Relaxed surfaces of Ga4Al2O9 (P-3c1)

Miller indices refer to the conventional cell with roughly a = 5.0 Å, c = 13.5 Å. A slab's termination, or an adsorbate's site, needn't be the most stable one. Unless it was free, the lattice is the bulk crystal's, which may come from another functional.

A (0001) slab (4 Al, 8 Ga and 18 O atoms), relaxed in r2SCAN:
30
Lattice="4.91 0 0 -2.455 4.2522 0 0 0 26.6319" pbc="T T F"
Ga 0 2.835 7.625
O 3.332 0.11 7.782
O 0.884 1.311 7.782
O 3.148 2.831 7.782
Al 0 0 8.686
Ga 2.455 1.417 8.975
O 1.471 0.006 9.978
O 4.169 1.271 9.978
O 1.725 2.975 9.978
Ga 0 2.835 10.847
Al 0 0 11.337
O 0.716 1.492 12.192
O -1.521 2.886 12.192
O 0.805 4.126 12.192
Ga 2.455 1.417 12.988
Ga 0 2.835 13.643
O 1.65 0.126 14.44
O 3.976 1.366 14.44
O 1.739 2.76 14.44
Al 0 0 15.295
Ga 2.455 1.417 15.785
O 0.73 1.277 16.654
O -1.714 2.982 16.654
O 0.984 4.246 16.654
Ga 0 2.835 17.657
Al 0 0 17.946
O -0.693 1.421 18.85
O 1.571 2.941 18.85
O -0.877 4.142 18.85
Ga 2.455 1.417 19.007
